Relaxed crystal structures

Nb5N4 (R-3m), relaxed in r2SCAN:
{"group": "R-3m", "cell": {"a": 2.986, "c": 41.003}, "sites": [["Nb", "3a", 0, 0, 0], ["Nb", "6c", 0, 0, 0.0701], ["Nb", "6c", 0, 0, 0.1967], ["N", "6c", 0, 0, 0.3692], ["N", "6c", 0, 0, 0.4368]]}

Nb5N4 (P31m), relaxed in r2SCAN:
{"group": "P31m", "cell": {"a": 5.184, "c": 13.554}, "sites": [["N", "1a", 0, 0, 0], ["Nb", "3c", 0.3354, 0, 0.0906], ["N", "2b", "1/3", "2/3", 0.188], ["Nb", "3c", 0.6595, 0, 0.2843], ["N", "1a", 0, 0, 0.3841], ["N", "2b", "1/3", "2/3", 0.3906], ["Nb", "3c", 0.3331, 0, 0.4899], ["N", "1a", 0, 0, 0.5941], ["N", "2b", "1/3", "2/3", 0.5953], ["Nb", "3c", 0.3336, 0, 0.7008], ["N", "1a", 0, 0, 0.7976], ["N", "2b", "1/3", "2/3", 0.803], ["Nb", "3c", 0.673, 0, 0.9044]]}

Nb5N4 (Cm), relaxed in r2SCAN:
{"group": "Cm", "cell": {"a": 15.553, "b": 2.933, "c": 5.168, "beta": 110.32}, "sites": [["Nb", "2a", 0, 0, 0], ["Nb", "2a", 0.1138, 0.5, 0.6239], ["Nb", "2a", 0.2117, 0.5, 0.225], ["Nb", "2a", 0.3117, 0, 0.8449], ["Nb", "2a", 0.4115, 0, 0.408], ["N", "2a", 0.0109, 0, 0.4098], ["N", "2a", 0.1269, 0, 0.946], ["N", "2a", 0.194, 0, 0.5042], ["N", "2a", 0.3701, 0.5, 0.6419]]}

Nb5N4 (I4/mmm), relaxed in r2SCAN:
{"group": "I4/mmm", "cell": {"a": 4.353, "c": 34.616}, "sites": [["Nb", "2b", 0, 0, 0.5], ["Nb", "8g", 0, 0.5, 0.0583], ["Nb", "4e", 0, 0, 0.1276], ["Nb", "4e", 0, 0, 0.3747], ["Nb", "8g", 0, 0.5, 0.1868], ["Nb", "4e", 0, 0, 0.2468], ["N", "4c", 0, 0.5, 0], ["N", "4e", 0, 0, 0.065], ["N", "8g", 0, 0.5, 0.1228], ["N", "4e", 0, 0, 0.3111], ["N", "4d", 0, 0.5, 0.25]]}

Nb5N4 (Pmn21), relaxed in r2SCAN:
{"group": "Pmn2_1", "cell": {"a": 2.978, "b": 53.585, "c": 5.23}, "sites": [["Nb", "2a", 0, 0.0007, 0.336], ["Nb", "2a", 0, 0.0464, 0.6642], ["Nb", "2a", 0, 0.0946, 0.3341], ["Nb", "2a", 0, 0.1404, 0.6655], ["Nb", "2a", 0, 0.1897, 0.3373], ["Nb", "2a", 0, 0.2408, 0.6675], ["Nb", "2a", 0, 0.2927, 0.333], ["Nb", "2a", 0, 0.3445, 0.6677], ["Nb", "2a", 0, 0.3963, 0.3333], ["Nb", "2a", 0, 0.4482, 0.6674], ["Nb", "2a", 0, 0.5, 0.3337], ["Nb", "2a", 0, 0.5518, 0.6675], ["Nb", "2a", 0, 0.6037, 0.3334], ["Nb", "2a", 0, 0.6555, 0.6677], ["Nb", "2a", 0, 0.7073, 0.3332], ["Nb", "2a", 0, 0.7593, 0.6668], ["Nb", "2a", 0, 0.8114, 0.3288], ["Nb", "2a", 0, 0.8583, 0.6644], ["Nb", "2a", 0, 0.9064, 0.3346], ["Nb", "2a", 0, 0.9523, 0.6636], ["N", "2a", 0, 0.0235, -0.0003], ["N", "2a", 0, 0.9294, -0.0002], ["N", "2a", 0, 0.1176, 0], ["N", "2a", 0, 0.8349, -0.0036], ["N", "2a", 0, 0.2147, 0.0006], ["N", "2a", 0, 0.2668, 0], ["N", "2a", 0, 0.3186, 0.0002], ["N", "2a", 0, 0.3704, 0.0004], ["N", "2a", 0, 0.4223, 0.0004], ["N", "2a", 0, 0.4741, 0.0005], ["N", "2a", 0, 0.5259, 0.0006], ["N", "2a", 0, 0.5777, 0.0006], ["N", "2a", 0, 0.6296, 0.0006], ["N", "2a", 0, 0.6814, 0.0005], ["N", "2a", 0, 0.7331, 0.0001], ["N", "2a", 0, 0.7841, -0.0028]]}

Nb5N4 (P31m), relaxed in r2SCAN:
{"group": "P31m", "cell": {"a": 5.188, "c": 26.881}, "sites": [["Nb", "3c", 0.672, 0, 0], ["Nb", "3c", 0.3342, 0, 0.0939], ["Nb", "3c", 0.6666, 0, 0.1888], ["Nb", "3c", 0.335, 0, 0.2823], ["Nb", "3c", 0.6597, 0, 0.3801], ["Nb", "3c", 0.3328, 0, 0.4836], ["Nb", "3c", 0.6667, 0, 0.5871], ["Nb", "3c", 0.3333, 0, 0.6905], ["Nb", "3c", 0.6667, 0, 0.7939], ["Nb", "3c", 0.3337, 0, 0.8976], ["N", "1a", 0, 0, 0.0479], ["N", "2b", "1/3", "2/3", 0.1416], ["N", "1a", 0, 0, 0.2358], ["N", "2b", "1/3", "2/3", 0.3314], ["N", "1a", 0, 0, 0.4305], ["N", "2b", "1/3", "2/3", 0.4336], ["N", "1a", 0, 0, 0.5353], ["N", "2b", "1/3", "2/3", 0.5356], ["N", "1a", 0, 0, 0.6389], ["N", "2b", "1/3", "2/3", 0.6388], ["N", "1a", 0, 0, 0.7421], ["N", "2b", "1/3", "2/3", 0.7422], ["N", "1a", 0, 0, 0.8453], ["N", "2b", "1/3", "2/3", 0.8456], ["N", "1a", 0, 0, 0.946], ["N", "2b", "1/3", "2/3", 0.949]]}

Nb5N4 (P31m), relaxed in r2SCAN:
{"group": "P31m", "cell": {"a": 5.208, "c": 26.638}, "sites": [["Nb", "3c", 0.656, 0, 0], ["Nb", "3c", 0.3337, 0, 0.0923], ["Nb", "3c", 0.6665, 0, 0.1878], ["Nb", "3c", 0.3323, 0, 0.2827], ["Nb", "3c", 0.6865, 0, 0.376], ["Nb", "1a", 0, 0, 0.4795], ["Nb", "2b", "1/3", "2/3", 0.4793], ["Nb", "3c", 0.6665, 0, 0.5839], ["Nb", "1a", 0, 0, 0.6881], ["Nb", "2b", "1/3", "2/3", 0.6881], ["Nb", "3c", 0.667, 0, 0.7922], ["Nb", "1a", 0, 0, 0.8966], ["Nb", "2b", "1/3", "2/3", 0.8966], ["N", "1a", 0, 0, 0.0472], ["N", "2b", "1/3", "2/3", 0.1402], ["N", "1a", 0, 0, 0.2352], ["N", "2b", "1/3", "2/3", 0.3293], ["N", "3c", 0.3354, 0, 0.4284], ["N", "3c", 0.3347, 0, 0.5317], ["N", "3c", 0.3333, 0, 0.636], ["N", "3c", 0.3334, 0, 0.7401], ["N", "3c", 0.3326, 0, 0.8441], ["N", "3c", 0.3308, 0, 0.9473]]}

Nb5N4 (Cm), relaxed in r2SCAN:
{"group": "Cm", "cell": {"a": 5.233, "b": 9.117, "c": 32.406, "beta": 90.39}, "sites": [["Nb", "2a", 0, 0, 0.997], ["Nb", "4b", -0.0116, 0.3352, 0.0072], ["Nb", "2a", 0.6314, 0, 0.0829], ["Nb", "4b", 0.6224, 0.3357, 0.0811], ["Nb", "2a", -0.0384, 0, 0.16], ["Nb", "4b", -0.0384, 0.3329, 0.1599], ["Nb", "2a", 0.6322, 0, 0.2368], ["Nb", "4b", 0.6318, 0.3328, 0.2369], ["Nb", "2a", -0.0313, 0, 0.3141], ["Nb", "4b", -0.03, 0.3324, 0.3154], ["Nb", "2a", 0.6391, 0, 0.3924], ["Nb", "4b", 0.6329, 0.34, 0.3919], ["Nb", "4b", -0.0212, 0.3338, 0.4729], ["Nb", "4b", -0.0163, 0.3335, 0.5619], ["Nb", "4b", -0.0125, 0.3334, 0.6518], ["Nb", "4b", -0.0087, 0.3334, 0.7413], ["Nb", "4b", -0.0048, 0.3333, 0.831], ["Nb", "4b", -0.0032, 0.3333, 0.9201], ["Nb", "2a", -0.019, 0, 0.519], ["Nb", "2a", -0.0149, 0, 0.6062], ["Nb", "2a", -0.0108, 0, 0.6965], ["Nb", "2a", -0.0069, 0, 0.7867], ["Nb", "2a", -0.0033, 0, 0.875], ["N", "2a", 0.2944, 0, 0.0442], ["N", "4b", 0.2943, 0.3313, 0.1209], ["N", "2a", 0.297, 0, 0.1984], ["N", "4b", 0.2998, 0.3325, 0.2758], ["N", "2a", 0.3025, 0, 0.3516], ["N", "2a", 0.3182, 0, 0.4336], ["N", "4b", 0.2971, 0.3251, 0.4303], ["N", "2a", 0.3682, 0, 0.5182], ["N", "4b", 0.2891, 0.3072, 0.5179], ["N", "2a", 0.3766, 0, 0.6069], ["N", "4b", 0.2906, 0.3046, 0.6069], ["N", "2a", 0.3789, 0, 0.6966], ["N", "4b", 0.2951, 0.3054, 0.6966], ["N", "2a", 0.384, 0, 0.7861], ["N", "4b", 0.2983, 0.3049, 0.7861], ["N", "2a", 0.3838, 0, 0.8754], ["N", "4b", 0.3038, 0.307, 0.8758], ["N", "2a", 0.3601, 0, 0.9632], ["N", "4b", 0.3114, 0.317, 0.9657]]}

Nb5N4 (Pm), relaxed in r2SCAN:
{"group": "Pm", "cell": {"a": 5.143, "b": 2.934, "c": 57.896, "beta": 89.89}, "sites": [["Nb", "1a", 0, 0, 0], ["Nb", "1b", 0.5076, 0.5, 0.0288], ["Nb", "1b", 0.0076, 0.5, 0.054], ["Nb", "1a", 0.5056, 0, 0.0807], ["Nb", "1b", 0.0047, 0.5, 0.1064], ["Nb", "1b", 0.504, 0.5, 0.1328], ["Nb", "1a", 0.0023, 0, 0.1588], ["Nb", "1b", 0.5031, 0.5, 0.185], ["Nb", "1b", 0.0025, 0.5, 0.2112], ["Nb", "1a", 0.5005, 0, 0.2373], ["Nb", "1b", 0.0012, 0.5, 0.2634], ["Nb", "1b", 0.5006, 0.5, 0.2896], ["Nb", "1a", -0.0011, 0, 0.3157], ["Nb", "1b", 0.4996, 0.5, 0.3418], ["Nb", "1b", -0.001, 0.5, 0.3681], ["Nb", "1a", 0.4972, 0, 0.3942], ["Nb", "1b", -0.0024, 0.5, 0.4202], ["Nb", "1b", 0.4969, 0.5, 0.4465], ["Nb", "1a", -0.0042, 0, 0.4725], ["Nb", "1b", 0.4965, 0.5, 0.4988], ["Nb", "1b", -0.0041, 0.5, 0.5247], ["Nb", "1a", 0.4919, 0, 0.5516], ["Nb", "1b", -0.0086, 0.5, 0.5766], ["Nb", "1b", 0.4943, 0.5, 0.6044], ["Nb", "1a", 0.0093, 0, 0.6257], ["Nb", "1a", 0.5405, 0, 0.654], ["Nb", "1b", 0.0378, 0.5, 0.6714], ["Nb", "1b", 0.512, 0.5, 0.7014], ["Nb", "1a", 0.0101, 0, 0.7174], ["Nb", "1a", 0.529, 0, 0.7483], ["Nb", "1b", 0.0297, 0.5, 0.7638], ["Nb", "1b", 0.5095, 0.5, 0.7949], ["Nb", "1a", 0.009, 0, 0.8104], ["Nb", "1a", 0.5253, 0, 0.8416], ["Nb", "1b", 0.0256, 0.5, 0.8568], ["Nb", "1b", 0.506, 0.5, 0.8883], ["Nb", "1a", 0.006, 0, 0.9032], ["Nb", "1a", 0.5272, 0, 0.9339], ["Nb", "1b", 0.026, 0.5, 0.9501], ["Nb", "1b", 0.5046, 0.5, 0.9781], ["N", "1a", 0.395, 0, 0.0031], ["N", "1a", 0.8176, 0, 0.032], ["N", "1a", 0.3136, 0, 0.0502], ["N", "1a", 0.8987, 0, 0.0803], ["N", "1a", 0.3094, 0, 0.1113], ["N", "1a", 0.8092, 0, 0.1281], ["N", "1a", 0.396, 0, 0.1589], ["N", "1a", 0.8083, 0, 0.1896], ["N", "1a", 0.3078, 0, 0.2066], ["N", "1a", 0.8943, 0, 0.2373], ["N", "1a", 0.3064, 0, 0.268], ["N", "1a", 0.806, 0, 0.285], ["N", "1a", 0.3926, 0, 0.3157], ["N", "1a", 0.8048, 0, 0.3464], ["N", "1a", 0.3045, 0, 0.3634], ["N", "1a", 0.8909, 0, 0.3941], ["N", "1a", 0.3028, 0, 0.4248], ["N", "1a", 0.8023, 0, 0.4418], ["N", "1a", 0.3892, 0, 0.4726], ["N", "1a", 0.8017, 0, 0.5031], ["N", "1a", 0.3024, 0, 0.5205], ["N", "1a", 0.8859, 0, 0.5505], ["N", "1a", 0.2945, 0, 0.5825], ["N", "1a", 0.7865, 0, 0.5968], ["N", "1b", 0.2781, 0.5, 0.6395], ["N", "1a", 0.7693, 0, 0.6859], ["N", "1b", 0.2717, 0.5, 0.7326], ["N", "1a", 0.7689, 0, 0.7793], ["N", "1b", 0.2682, 0.5, 0.8259], ["N", "1a", 0.7653, 0, 0.8726], ["N", "1b", 0.2601, 0.5, 0.9194], ["N", "1a", 0.7866, 0, 0.9678]]}

Nb5N4 (P31m), relaxed in r2SCAN:
{"group": "P31m", "cell": {"a": 5.162, "c": 27.497}, "sites": [["Nb", "3c", 0.6713, 0, 0], ["Nb", "3c", 0.3343, 0, 0.0926], ["Nb", "3c", 0.667, 0, 0.1857], ["Nb", "3c", 0.3359, 0, 0.2774], ["Nb", "3c", 0.6593, 0, 0.3736], ["Nb", "3c", 0.6676, 0, 0.4782], ["Nb", "3c", 0.6667, 0, 0.5826], ["Nb", "3c", 0.6667, 0, 0.6869], ["Nb", "3c", 0.6667, 0, 0.7912], ["Nb", "3c", 0.6659, 0, 0.8956], ["N", "1a", 0, 0, 0.0473], ["N", "2b", "1/3", "2/3", 0.1393], ["N", "1a", 0, 0, 0.2318], ["N", "2b", "1/3", "2/3", 0.3259], ["N", "1a", 0, 0, 0.4249], ["N", "2b", "1/3", "2/3", 0.4277], ["N", "1a", 0, 0, 0.5305], ["N", "2b", "1/3", "2/3", 0.5305], ["N", "1a", 0, 0, 0.6348], ["N", "2b", "1/3", "2/3", 0.6348], ["N", "1a", 0, 0, 0.7391], ["N", "2b", "1/3", "2/3", 0.7391], ["N", "1a", 0, 0, 0.8436], ["N", "2b", "1/3", "2/3", 0.8434], ["N", "1a", 0, 0, 0.946], ["N", "2b", "1/3", "2/3", 0.948]]}

Nb5N4 (Cm), relaxed in r2SCAN:
{"group": "Cm", "cell": {"a": 5.184, "b": 8.978, "c": 27.267, "beta": 93.64}, "sites": [["Nb", "2a", 0.329, 0, 0], ["Nb", "4b", 0.3368, 0.3359, 0], ["Nb", "2a", 0.6983, 0, 0.0933], ["Nb", "4b", 0.6989, 0.3331, 0.0933], ["Nb", "2a", 0.3963, 0, 0.187], ["Nb", "4b", 0.3967, 0.3333, 0.1869], ["Nb", "2a", 0.7607, 0, 0.2802], ["Nb", "4b", 0.76, 0.3336, 0.2803], ["Nb", "2a", 0.4383, 0, 0.3721], ["Nb", "4b", 0.4674, 0.3428, 0.3721], ["Nb", "2a", 0.1584, 0, 0.4738], ["Nb", "4b", 0.1583, 0.3333, 0.4735], ["Nb", "2a", 0.1935, 0, 0.5788], ["Nb", "4b", 0.1935, 0.3333, 0.5788], ["Nb", "2a", 0.2287, 0, 0.6841], ["Nb", "4b", 0.2287, 0.3333, 0.6841], ["Nb", "2a", 0.2639, 0, 0.7893], ["Nb", "4b", 0.2639, 0.3333, 0.7893], ["Nb", "2a", 0.2999, 0, 0.8947], ["Nb", "4b", 0.2986, 0.3329, 0.8947], ["N", "2a", 0.0167, 0, 0.0478], ["N", "4b", 0.0475, 0.3334, 0.1402], ["N", "2a", 0.0784, 0, 0.2333], ["N", "4b", 0.109, 0.3335, 0.3261], ["N", "2a", 0.8068, 0, 0.4235], ["N", "4b", 0.8089, 0.3327, 0.4236], ["N", "2a", 0.8414, 0, 0.5264], ["N", "4b", 0.8433, 0.3327, 0.5264], ["N", "2a", 0.8778, 0, 0.6314], ["N", "4b", 0.8778, 0.3334, 0.6314], ["N", "2a", 0.913, 0, 0.7367], ["N", "4b", 0.913, 0.3333, 0.7367], ["N", "2a", 0.9482, 0, 0.8421], ["N", "4b", 0.9481, 0.3333, 0.842], ["N", "2a", 0.9827, 0, 0.9455], ["N", "4b", 0.9833, 0.3333, 0.9475]]}

Nb5N4 (P1), relaxed in r2SCAN:
{"group": "P1", "cell": {"a": 5.261, "b": 5.261, "c": 13.296, "alpha": 86.23, "beta": 97.57, "gamma": 120}, "sites": [["Nb", "1a", 0.333, 0, 0], ["Nb", "1a", 0.6518, 0.6302, 0], ["Nb", "1a", -0.0373, 0.3106, -0.0001], ["Nb", "1a", 0.7053, -0.0265, 0.1883], ["Nb", "1a", 0.0522, 0.6468, 0.1883], ["Nb", "1a", 0.3784, 0.3202, 0.1884], ["Nb", "1a", 0.4522, -0.0133, 0.3884], ["Nb", "1a", 0.7779, 0.64, 0.3884], ["Nb", "1a", 0.1055, 0.3143, 0.3884], ["Nb", "1a", 0.8204, -0.0434, 0.576], ["Nb", "1a", 0.1986, 0.6503, 0.5761], ["Nb", "1a", 0.5047, 0.3346, 0.5757], ["Nb", "1a", 0.243, -0.0207, 0.7839], ["Nb", "1a", 0.5772, 0.6478, 0.7846], ["Nb", "1a", 0.9113, 0.3139, 0.7836], ["N", "1a", 0.0148, -0.0202, 0.0975], ["N", "1a", 0.3455, 0.6467, 0.0886], ["N", "1a", 0.4145, 0.6469, 0.2965], ["N", "1a", 0.7422, 0.3135, 0.2799], ["N", "1a", 0.1422, -0.0197, 0.4799], ["N", "1a", 0.8123, 0.3137, 0.4888], ["N", "1a", 0.5438, -0.0175, 0.6812], ["N", "1a", 0.877, 0.6459, 0.6812], ["N", "1a", 0.208, 0.3128, 0.6812], ["N", "1a", 0.6117, -0.0154, 0.8897], ["N", "1a", 0.9452, 0.6441, 0.8898], ["N", "1a", 0.2805, 0.3132, 0.8899]]}

Nb5N4 (P31m), relaxed in r2SCAN+rVV10:
{"group": "P31m", "cell": {"a": 5.152, "c": 27.453}, "sites": [["Nb", "3c", 0.6711, 0, 0], ["Nb", "3c", 0.3343, 0, 0.0926], ["Nb", "3c", 0.6669, 0, 0.1856], ["Nb", "3c", 0.3359, 0, 0.2773], ["Nb", "3c", 0.6596, 0, 0.3735], ["Nb", "3c", 0.6676, 0, 0.4781], ["Nb", "3c", 0.6667, 0, 0.5825], ["Nb", "3c", 0.6667, 0, 0.6868], ["Nb", "3c", 0.6667, 0, 0.7912], ["Nb", "3c", 0.6659, 0, 0.8956], ["N", "1a", 0, 0, 0.0472], ["N", "2b", "1/3", "2/3", 0.1392], ["N", "1a", 0, 0, 0.2317], ["N", "2b", "1/3", "2/3", 0.3258], ["N", "1a", 0, 0, 0.4248], ["N", "2b", "1/3", "2/3", 0.4276], ["N", "1a", 0, 0, 0.5304], ["N", "2b", "1/3", "2/3", 0.5304], ["N", "1a", 0, 0, 0.6347], ["N", "2b", "1/3", "2/3", 0.6347], ["N", "1a", 0, 0, 0.739], ["N", "2b", "1/3", "2/3", 0.739], ["N", "1a", 0, 0, 0.8435], ["N", "2b", "1/3", "2/3", 0.8434], ["N", "1a", 0, 0, 0.946], ["N", "2b", "1/3", "2/3", 0.9479]]}

Nb5N4 (P321), relaxed in r2SCAN:
{"group": "P321", "cell": {"a": 5.176, "c": 27.342}, "sites": [["Nb", "3e", 0.3272, 0, 0], ["Nb", "3f", 0.6666, 0, 0.5], ["Nb", "6g", 0.001, 0.6668, 0.6049], ["Nb", "6g", 0.0076, 0.3393, 0.1924], ["Nb", "6g", 0.0066, 0.6667, 0.9037], ["Nb", "6g", 0.0077, 0.6743, 0.2901], ["N", "2c", 0, 0, 0.0513], ["N", "2c", 0, 0, 0.2404], ["N", "2c", 0, 0, 0.3441], ["N", "2c", 0, 0, 0.4476], ["N", "2d", "1/3", "2/3", 0.1414], ["N", "2d", "1/3", "2/3", 0.2433], ["N", "2d", "1/3", "2/3", 0.3443], ["N", "2d", "1/3", "2/3", 0.4476], ["N", "2d", "1/3", "2/3", 0.5524], ["N", "2d", "1/3", "2/3", 0.6582], ["N", "2d", "1/3", "2/3", 0.8524], ["N", "2d", "1/3", "2/3", 0.955]]}
